Relaxed crystal structures

Pr5Bi4Te (I4/m), relaxed in r2SCAN:
{"group": "I4/m", "cell": {"a": 10.328, "c": 6.533}, "sites": [["Pr", "2a", 0, 0, 0], ["Pr", "8h", 0.1976, 0.3989, 0], ["Bi", "8h", 0.1002, 0.7009, 0], ["Te", "2b", 0, 0, 0.5]]}

Tb5As4Te (Immm), relaxed in r2SCAN:
{"group": "Immm", "cell": {"a": 4.159, "b": 5.91, "c": 20.923}, "sites": [["Tb", "2a", 0, 0, 0], ["Tb", "4i", 0, 0, 0.1987], ["Tb", "4i", 0, 0, 0.3888], ["As", "4j", 0.5, 0, 0.0995], ["As", "4j", 0.5, 0, 0.297], ["Te", "2d", 0.5, 0, 0.5]]}

Th5As4Te (C2/m), relaxed in r2SCAN:
{"group": "C2/m", "cell": {"a": 14.319, "b": 4.271, "c": 10.555, "beta": 119.76}, "sites": [["Th", "2a", 0, 0, 0], ["Th", "4i", 0.208, 0, 0.8152], ["Th", "4i", 0.3885, 0, 0.6077], ["As", "4i", 0.204, 0, 0.2948], ["As", "4i", 0.4051, 0, 0.1065], ["Te", "2c", 0, 0, 0.5]]}

Ho5TeS4 (R-3m), relaxed in r2SCAN:
{"group": "R-3m", "cell": {"a": 3.948, "c": 48.803}, "sites": [["Ho", "3a", 0, 0, 0], ["Ho", "6c", 0, 0, 0.209], ["Ho", "6c", 0, 0, 0.3974], ["Te", "3b", 0, 0, 0.5], ["S", "6c", 0, 0, 0.0947], ["S", "6c", 0, 0, 0.3017]]}

Y5TeSe4 (C2/m), relaxed in r2SCAN:
{"group": "C2/m", "cell": {"a": 13.691, "b": 4.127, "c": 10.155, "beta": 119.6}, "sites": [["Y", "2a", 0, 0, 0], ["Y", "4i", 0.2097, 0, 0.8146], ["Y", "4i", 0.3876, 0, 0.6079], ["Te", "2c", 0, 0, 0.5], ["Se", "4i", 0.204, 0, 0.2941], ["Se", "4i", 0.4054, 0, 0.1065]]}

La5Sb4Te (Immm), relaxed in r2SCAN:
{"group": "Immm", "cell": {"a": 4.632, "b": 6.543, "c": 23.155}, "sites": [["La", "2a", 0, 0, 0], ["La", "4i", 0, 0, 0.1998], ["La", "4i", 0, 0, 0.3963], ["Sb", "4j", 0.5, 0, 0.099], ["Sb", "4j", 0.5, 0, 0.2999], ["Te", "2d", 0.5, 0, 0.5]]}

Pr5As4Te (Immm), relaxed in r2SCAN:
{"group": "Immm", "cell": {"a": 4.338, "b": 6.166, "c": 21.821}, "sites": [["Pr", "2a", 0, 0, 0], ["Pr", "4i", 0, 0, 0.1989], ["Pr", "4i", 0, 0, 0.3899], ["As", "4j", 0.5, 0, 0.0996], ["As", "4j", 0.5, 0, 0.2976], ["Te", "2d", 0.5, 0, 0.5]]}

Dy5Bi4Te (I4/m), relaxed in r2SCAN:
{"group": "I4/m", "cell": {"a": 9.915, "c": 6.266}, "sites": [["Dy", "2a", 0, 0, 0], ["Dy", "8h", 0.1971, 0.399, 0], ["Bi", "8h", 0.1005, 0.7012, 0], ["Te", "2b", 0, 0, 0.5]]}

Y5Sb4Te (Immm), relaxed in r2SCAN:
{"group": "Immm", "cell": {"a": 4.387, "b": 6.2, "c": 21.936}, "sites": [["Y", "2a", 0, 0, 0], ["Y", "4i", 0, 0, 0.1994], ["Y", "4i", 0, 0, 0.3952], ["Sb", "4j", 0.5, 0, 0.0989], ["Sb", "4j", 0.5, 0, 0.2993], ["Te", "2d", 0.5, 0, 0.5]]}

Tb5Sb4Te (Immm), relaxed in r2SCAN:
{"group": "Immm", "cell": {"a": 4.394, "b": 6.199, "c": 21.943}, "sites": [["Tb", "2a", 0, 0, 0], ["Tb", "4i", 0, 0, 0.1995], ["Tb", "4i", 0, 0, 0.3955], ["Sb", "4j", 0.5, 0, 0.0991], ["Sb", "4j", 0.5, 0, 0.2994], ["Te", "2d", 0.5, 0, 0.5]]}
